Relaxed surfaces of Cd2ZnS3 (Imm2)

Miller indices refer to the conventional cell with roughly a = 4.1 Å, b = 12.2 Å, c = 5.8 Å. A slab's termination, or an adsorbate's site, needn't be the most stable one. Unless it was free, the lattice is the bulk crystal's, which may come from another functional.

A (100) slab (12 Cd, 18 S and 6 Zn atoms), relaxed in r2SCAN:
36
Lattice="5.7425 0 0 0 12.1181 0 0 0 24.4127" pbc="T T F"
S 4.424 1.863 6.99
S 4.424 10.255 6.99
S 4.149 6.059 7.165
Cd 5.442 4.014 7.611
Cd 5.442 8.104 7.611
Zn 5.465 0 7.719
Cd 2.956 1.981 9.035
Cd 2.956 10.137 9.035
Zn 2.959 6.059 9.146
S 1.614 4.135 9.211
S 1.614 7.983 9.211
S 1.37 0 9.298
S 4.461 1.912 11.139
S 4.461 10.207 11.139
S 4.222 6.059 11.175
Zn 0.064 0 11.283
Cd 0.078 4.064 11.261
Cd 0.078 8.054 11.261
Zn 2.935 6.059 13.13
S 1.351 0 13.238
Cd 2.95 1.995 13.152
Cd 2.95 10.123 13.152
S 1.59 4.148 13.273
S 1.59 7.971 13.273
S 4.241 6.059 15.114
S 4.485 1.924 15.202
S 4.485 10.194 15.202
Zn 0.088 0 15.267
Cd 0.085 4.078 15.378
Cd 0.085 8.04 15.378
Zn 2.594 6.059 16.694
Cd 2.571 2.045 16.801
Cd 2.571 10.073 16.801
S 1.278 0 17.248
S 1.553 4.196 17.422
S 1.553 7.922 17.422

A (010) slab (6 Cd, 9 S and 3 Zn atoms), relaxed in r2SCAN:
18
Lattice="4.0131 0 0 0 5.7425 0 0 0 30.4544" pbc="T T F"
S 2.007 1.619 7.097
Cd 0 0.326 7.66
Zn 2.007 2.822 9.064
S 0 4.102 9.189
S 2.007 1.501 11.041
Cd 0 5.689 11.193
Cd 2.007 2.795 13.225
S 0 4.344 13.327
S 2.007 1.218 15.227
Zn 0 5.691 15.227
S 0 4.344 17.128
Cd 2.007 2.795 17.23
Cd 0 5.689 19.262
S 2.007 1.501 19.414
S 0 4.102 21.266
Zn 2.007 2.822 21.39
Cd 0 0.326 22.795
S 2.007 1.619 23.357

A (132) slab (12 Cd, 18 S and 6 Zn atoms), relaxed in r2SCAN with the first 12 atoms held:
36
Lattice="6.9988 0 0 0.0548 9.8688 0 0 0 24.732" pbc="T T F"
S 4.75 4.167 11.233
Cd 7.013 9.831 11.326
Cd 2.383 3.251 11.368
Zn 4.695 6.537 11.352
S 6.898 7.301 11.37
S 2.381 0.72 11.477
Cd 5.808 3.232 13.348
S 3.6 7.437 13.255
S 5.693 0.702 13.392
Cd 1.232 6.521 13.389
Zn 3.544 9.807 13.374
S 1.23 3.991 13.499
S 2.264 0.648 7.169
S 4.85 3.952 7.249
S 0.104 7.576 7.153
Cd 2.625 3.014 7.715
Cd 5.053 6.352 7.721
Zn 0.311 9.728 7.808
Cd 1.141 6.598 9.237
S 5.854 0.938 9.253
Zn 5.822 3.315 9.255
S 1.046 4.057 9.34
Cd 3.536 9.838 9.275
S 3.561 7.314 9.471
S 2.354 0.838 15.249
Zn 2.326 3.201 15.436
S 4.522 4.013 15.379
Cd 4.612 6.546 15.463
S 0.058 7.277 15.52
Cd 7.026 9.826 15.523
Zn 1.517 6.219 16.916
Cd 6.134 3.035 17.008
Cd 3.779 9.609 17.031
S 1.362 4.015 17.384
S 3.413 7.233 17.577
S 5.897 0.687 17.69

A (130) slab (20 Cd, 30 S and 10 Zn atoms), relaxed in r2SCAN:
60
Lattice="5.7425 0 0 0 17.0819 0 0 0 28.6732" pbc="T T F"
Cd 0.052 8.523 8.319
Cd 0.04 14.393 8.261
S 1.638 12.699 8.437
Zn 5.71 2.726 8.456
S 4.294 4.315 8.46
S 1.77 6.978 8.626
S 1.43 1.2 8.706
S 4.037 10.014 8.67
S 4.181 16.044 8.651
Cd 2.875 2.856 10.034
Cd 0.045 5.692 10.049
Cd 0.024 11.411 9.976
Cd 2.867 14.323 10.029
Zn 5.696 0.008 10.135
Zn 2.902 8.467 10.07
S 1.521 9.867 11.367
S 4.407 1.419 11.47
S 4.188 7.085 11.504
S 4.4 12.929 11.507
S 1.245 15.65 11.501
S 1.539 4.349 11.596
Cd 2.835 0.009 12.872
Zn 2.889 5.714 12.929
Cd 0.007 8.526 12.894
Cd 2.876 11.413 12.865
Zn 5.73 14.239 12.909
Cd 5.738 2.929 13.011
S 4.396 15.618 14.231
S 1.539 7.06 14.283
S 1.27 12.806 14.281
S 1.525 1.519 14.442
S 4.141 4.332 14.392
S 4.41 10.078 14.39
Zn 0.018 11.424 15.745
Cd 2.867 14.209 15.662
Cd 5.706 0.047 15.802
Zn 2.859 2.899 15.765
Cd 0.004 5.725 15.808
Cd 2.878 8.611 15.779
S 4.41 12.788 17.077
S 4.116 1.488 17.172
S 1.529 4.209 17.166
S 1.317 10.053 17.169
S 1.536 15.719 17.203
S 4.392 7.271 17.306
Zn 2.824 0.048 18.538
Cd 5.738 2.815 18.644
Zn 0.031 8.67 18.603
Cd 2.916 11.446 18.624
Cd 0.004 14.282 18.64
Cd 2.895 5.727 18.697
S 1.31 1.093 20.022
S 1.166 7.124 20.004
S 4.641 10.16 20.047
S 4.301 15.938 19.967
S 4.509 4.438 20.236
S 1.423 12.823 20.214
Zn 2.839 14.411 20.217
Cd 2.912 2.745 20.412
Cd 2.923 8.615 20.354
